Relaxed structures from a DFT study of In on Sn's site next to a vacancy of O in SnO2 (P42/mnm)

They can include metastable forms and reference structures, such as a clean host or a free molecule. Learned potentials proposed many of the starting structures, and made any amorphous part.

A periodic cell (InO79Sn39, charge +1), relaxed in HSE06:
119
Lattice="9.5091 -4.7546 -6.3757 -4.7546 -9.5091 6.3757 -9.5091 4.7546 -6.3757" pbc="T T T"
O 0.893 -0.886 -11.086
O 1.459 -3.284 -9.551
O -1.449 -1.393 -9.583
O -3.217 1.407 -9.626
Sn 0.156 -0.155 -9.404
O -3.852 -5.66 -7.97
O 3.887 -3.851 -7.958
O -0.9 -3.802 -7.97
Sn -2.37 -2.37 -7.965
O -3.818 -0.92 -7.978
O -5.635 0.921 -7.976
Sn 2.442 -2.438 -7.944
O 0.993 -0.984 -7.841
O -1.452 -6.191 -6.383
O 3.299 -6.223 -6.376
Sn -4.742 -4.75 -6.367
Sn 0.008 -4.753 -6.375
Sn 4.777 -4.796 -6.364
O -3.297 -3.291 -6.374
O 1.501 -3.341 -6.361
O -6.206 -1.458 -6.376
O -1.45 -1.449 -6.373
Sn -4.74 -0.013 -6.375
O -3.28 1.444 -6.395
O -8.061 1.481 -6.372
O -3.33 -7.995 -6.344
O 6.29 -3.346 -6.319
O -0.921 -8.602 -4.774
O 3.822 -8.585 -4.784
Sn 7.132 -7.158 -4.79
Sn -2.358 -7.129 -4.79
Sn 2.363 -7.14 -4.783
Sn -7.316 -6.95 -4.79
O -3.813 -5.657 -4.777
O 0.903 -5.703 -4.781
O 5.674 -5.715 -4.771
O -5.711 -3.858 -4.784
O -0.907 -3.832 -4.779
O 3.884 -3.826 -4.788
Sn -7.141 -2.369 -4.783
Sn -2.365 -2.385 -4.777
Sn 2.392 -2.385 -4.778
O -8.583 -0.908 -4.782
O -3.822 -0.928 -4.788
O 0.935 -0.928 -4.78
O -5.664 0.917 -4.783
Sn -7.118 2.366 -4.776
O -6.169 -6.289 -3.25
O -1.463 -10.966 -3.175
Sn 0.017 -9.528 -3.187
Sn 4.738 -9.494 -3.185
O 1.455 -8.066 -3.181
O -3.375 -8.048 -3.21
O 6.223 -8.046 -3.179
O -1.473 -6.215 -3.184
O 3.294 -6.219 -3.188
Sn 0.007 -4.761 -3.189
Sn 4.758 -4.781 -3.197
Sn -9.576 -4.688 -3.165
Sn -4.744 -4.746 -3.199
O 1.51 -3.36 -3.207
O -8.08 -3.28 -3.188
O -3.301 -3.293 -3.184
O -6.204 -1.461 -3.19
O -1.458 -1.457 -3.194
O -10.971 -1.441 -3.173
Sn -9.506 -0.002 -3.182
Sn -4.733 -0.02 -3.194
O -3.308 1.463 -3.191
O 0.994 -0.989 -1.746
Sn 2.404 -11.912 -1.597
O 0.925 -10.439 -1.56
O -5.639 -8.626 -1.606
O -0.964 -8.584 -1.631
O 3.817 -8.598 -1.576
Sn -7.114 -7.151 -1.61
Sn -2.405 -7.112 -1.596
Sn 2.373 -7.132 -1.592
O -8.585 -5.684 -1.626
O -3.861 -5.682 -1.603
O 0.921 -5.676 -1.59
O -5.705 -3.859 -1.615
O -10.463 -3.826 -1.562
O -0.909 -3.827 -1.598
Sn -11.917 -2.359 -1.581
Sn -7.136 -2.379 -1.597
Sn -2.363 -2.373 -1.589
Sn 2.41 -2.409 -1.617
O -8.577 -0.912 -1.594
O -3.821 -0.928 -1.593
In 0.125 -0.124 -0.115
O -1.421 -10.981 0.011
Sn -4.755 -9.502 0.05
Sn -0.065 -9.442 -0.026
O -3.311 -8.039 -0.001
O 1.429 -8.035 -0.002
O -10.986 -6.202 0.003
O -6.208 -6.225 -0.018
O -1.467 -6.197 -0.007
Sn -9.505 -4.767 -0.002
Sn 0.001 -4.751 -0.001
Sn -4.772 -4.748 -0.007
O -8.057 -3.311 -0.007
O -3.306 -3.317 -0.012
O -1.497 -1.444 0.029
O 3.336 -11.032 0.054
O 0.847 -10.313 1.592
O -5.681 -8.576 1.597
O -0.966 -8.551 1.591
Sn -7.135 -7.13 1.59
Sn -2.399 -7.094 1.6
O -8.592 -5.691 1.586
O -3.85 -5.656 1.595
O -0.913 -3.831 1.601
O -1.405 -10.991 3.171
Sn -4.753 -9.504 3.175
O -3.303 -8.032 3.187
O -6.228 -6.192 3.185
O -5.675 -8.588 4.736

A periodic cell (InO79Sn39, charge +1), relaxed in DD-r2SCAN (24.3% exact exchange):
119
Lattice="9.4416 -4.7208 -6.343 -4.7208 -9.4416 6.343 -9.4416 4.7208 -6.343" pbc="T T T"
O 0.891 -0.884 -11.028
O -3.194 1.393 -9.577
O 1.448 -3.263 -9.502
O -1.438 -1.381 -9.535
Sn 0.153 -0.151 -9.358
O -3.822 -5.622 -7.93
O -0.894 -3.773 -7.931
O 3.859 -3.822 -7.917
Sn -2.353 -2.354 -7.925
Sn 2.424 -2.42 -7.904
O -3.789 -0.915 -7.937
O -5.594 0.916 -7.936
O 0.987 -0.978 -7.803
O -1.439 -6.146 -6.352
O -3.259 1.431 -6.362
O -3.308 -7.94 -6.311
O 3.278 -6.178 -6.343
Sn 4.745 -4.763 -6.333
Sn -4.708 -4.718 -6.335
Sn 0.008 -4.719 -6.343
O -3.275 -3.27 -6.342
O 1.489 -3.319 -6.329
O 6.245 -3.326 -6.287
O -6.159 -1.446 -6.344
O -1.438 -1.437 -6.341
Sn -4.706 -0.013 -6.343
O -8.005 1.469 -6.34
O -0.916 -8.539 -4.75
O 3.794 -8.522 -4.76
Sn -2.339 -7.077 -4.766
Sn 2.347 -7.089 -4.759
Sn 7.08 -7.109 -4.766
Sn -7.258 -6.906 -4.766
O 0.899 -5.665 -4.757
O -3.781 -5.618 -4.753
O -5.672 -3.83 -4.76
O -0.902 -3.803 -4.756
O 3.856 -3.796 -4.764
Sn -7.089 -2.354 -4.759
Sn -2.349 -2.368 -4.753
Sn 2.377 -2.369 -4.754
O -8.519 -0.904 -4.758
O -3.792 -0.924 -4.764
O 0.931 -0.924 -4.756
O -5.626 0.912 -4.759
Sn -7.069 2.35 -4.752
O 5.634 -5.678 -4.747
O -1.449 -10.887 -3.159
Sn 0.018 -9.461 -3.171
Sn 4.705 -9.426 -3.169
O -3.352 -7.991 -3.195
O 1.443 -8.011 -3.165
O 6.177 -7.992 -3.163
O -6.121 -6.245 -3.234
O -1.459 -6.169 -3.168
O 3.273 -6.173 -3.172
Sn -9.506 -4.656 -3.15
Sn -4.71 -4.713 -3.183
Sn 0.007 -4.727 -3.173
Sn 4.725 -4.747 -3.18
O -8.024 -3.258 -3.172
O -3.279 -3.272 -3.168
O 1.498 -3.338 -3.191
O -10.891 -1.43 -3.157
O -6.157 -1.449 -3.174
O -1.445 -1.445 -3.179
Sn -9.437 -0.003 -3.166
Sn -4.699 -0.019 -3.178
O -3.287 1.451 -3.175
O 0.988 -0.983 -1.738
Sn 2.386 -11.827 -1.59
O 0.921 -10.368 -1.551
O -5.601 -8.562 -1.597
O -0.958 -8.522 -1.623
O 3.788 -8.536 -1.567
Sn -7.063 -7.101 -1.601
Sn -2.386 -7.062 -1.588
Sn 2.356 -7.082 -1.584
O -8.52 -5.647 -1.619
O -3.831 -5.644 -1.595
O 0.917 -5.638 -1.583
O -10.389 -3.798 -1.554
O -5.667 -3.831 -1.608
O -0.903 -3.797 -1.59
Sn -7.085 -2.362 -1.589
Sn -2.345 -2.356 -1.582
Sn 2.394 -2.393 -1.608
Sn -11.832 -2.344 -1.574
O -8.514 -0.908 -1.586
O -3.792 -0.924 -1.586
In 0.122 -0.121 -0.113
O -1.409 -10.9 0.01
Sn -4.72 -9.436 0.049
Sn -0.064 -9.376 -0.025
O -3.288 -7.984 -0.002
O 1.418 -7.98 -0.003
O -10.905 -6.157 0.003
O -6.162 -6.179 -0.018
O -1.454 -6.152 -0.007
Sn -9.437 -4.734 -0.002
Sn -4.738 -4.714 -0.007
Sn 0.002 -4.717 -0.001
O -8.001 -3.29 -0.007
O -3.284 -3.295 -0.014
O -1.486 -1.432 0.029
O 3.316 -10.953 0.053
O 0.845 -10.243 1.583
O -5.642 -8.513 1.589
O -0.96 -8.489 1.583
Sn -7.083 -7.08 1.582
Sn -2.381 -7.044 1.591
O -8.529 -5.653 1.577
O -3.82 -5.617 1.586
O -0.907 -3.802 1.593
O -1.392 -10.912 3.155
Sn -4.718 -9.437 3.158
O -3.281 -7.978 3.17
O -6.182 -6.145 3.168
O -5.637 -8.524 4.709

A periodic cell (InO79Sn39, charge +1), relaxed in r2SCAN:
119
Lattice="9.5192 -4.7596 -6.4013 -4.7596 -9.5192 6.4013 -9.5192 4.7596 -6.4013" pbc="T T T"
O 0.896 -0.889 -11.133
O -3.218 1.402 -9.663
O 1.459 -3.288 -9.59
O -1.454 -1.393 -9.624
Sn 0.15 -0.148 -9.448
O -3.854 -5.668 -8.003
O 3.891 -3.852 -7.99
O -0.901 -3.804 -8.003
Sn -2.372 -2.372 -7.997
Sn 2.442 -2.438 -7.977
O -3.822 -0.922 -8.01
O -5.64 0.924 -8.009
O 0.992 -0.983 -7.878
O -3.335 -8.004 -6.369
O -1.451 -6.198 -6.411
O 3.303 -6.229 -6.402
Sn -4.745 -4.756 -6.393
Sn 0.008 -4.758 -6.401
Sn 4.782 -4.802 -6.391
O -3.301 -3.295 -6.4
O 1.501 -3.345 -6.387
O -6.211 -1.459 -6.403
O -1.45 -1.45 -6.399
Sn -4.746 -0.012 -6.401
O -3.285 1.444 -6.42
O -8.072 1.483 -6.398
O 6.298 -3.356 -6.347
O -0.922 -8.61 -4.794
O 3.826 -8.592 -4.804
Sn 7.138 -7.167 -4.81
Sn -2.358 -7.135 -4.81
Sn 2.366 -7.148 -4.803
Sn -7.313 -6.968 -4.81
O -3.81 -5.661 -4.797
O 0.905 -5.711 -4.801
O 5.677 -5.725 -4.791
O -5.717 -3.863 -4.804
O -0.909 -3.835 -4.799
O 3.888 -3.828 -4.808
Sn -7.147 -2.373 -4.802
Sn -2.368 -2.387 -4.797
Sn 2.396 -2.389 -4.798
O -8.59 -0.91 -4.802
O -3.825 -0.93 -4.807
O 0.938 -0.931 -4.799
O -5.672 0.919 -4.803
Sn -7.127 2.37 -4.795
O -6.168 -6.298 -3.263
O -1.463 -10.976 -3.188
Sn 0.018 -9.539 -3.2
Sn 4.744 -9.504 -3.198
O -3.379 -8.053 -3.225
O 1.456 -8.076 -3.194
O 6.229 -8.057 -3.191
O -1.472 -6.221 -3.197
O 3.298 -6.225 -3.201
Sn -4.747 -4.751 -3.212
Sn 0.007 -4.766 -3.202
Sn 4.762 -4.787 -3.21
Sn -9.582 -4.696 -3.18
O 1.512 -3.365 -3.22
O -8.089 -3.285 -3.202
O -3.305 -3.296 -3.197
O -6.209 -1.462 -3.203
O -1.457 -1.457 -3.207
O -10.98 -1.443 -3.186
Sn -9.515 -0.003 -3.195
Sn -4.739 -0.019 -3.208
O -3.314 1.464 -3.204
O 0.993 -0.988 -1.748
Sn 2.406 -11.924 -1.605
O 0.928 -10.452 -1.566
O -5.648 -8.633 -1.61
O -0.964 -8.594 -1.638
O 3.819 -8.608 -1.582
Sn -7.121 -7.159 -1.616
Sn -2.405 -7.121 -1.602
Sn 2.375 -7.14 -1.598
O -8.591 -5.692 -1.634
O -3.863 -5.689 -1.609
O 0.924 -5.683 -1.597
O -5.713 -3.865 -1.622
O -10.474 -3.831 -1.569
O -0.91 -3.829 -1.605
Sn -11.929 -2.364 -1.589
Sn -7.143 -2.382 -1.604
Sn -2.364 -2.374 -1.596
Sn 2.411 -2.41 -1.623
O -8.584 -0.914 -1.601
O -3.824 -0.93 -1.6
In 0.118 -0.117 -0.111
O -1.422 -10.992 0.01
Sn -4.758 -9.513 0.049
Sn -0.062 -9.455 -0.025
O -3.313 -8.05 -0.001
O 1.431 -8.045 -0.003
O -10.997 -6.207 0.003
O -6.212 -6.23 -0.018
O -1.466 -6.204 -0.007
Sn -9.514 -4.773 -0.002
Sn -4.776 -4.753 -0.007
Sn 0.002 -4.756 -0.001
O -8.066 -3.316 -0.008
O -3.31 -3.322 -0.014
O -1.5 -1.442 0.03
O 3.346 -11.046 0.052
O 0.855 -10.329 1.598
O -5.686 -8.584 1.604
O -0.966 -8.562 1.597
Sn -7.141 -7.139 1.596
Sn -2.399 -7.102 1.606
O -8.599 -5.699 1.592
O -3.852 -5.663 1.601
O -0.914 -3.834 1.607
O -1.404 -11.003 3.184
Sn -4.756 -9.515 3.188
O -3.306 -8.043 3.199
O -6.234 -6.197 3.197
O -5.681 -8.596 4.753
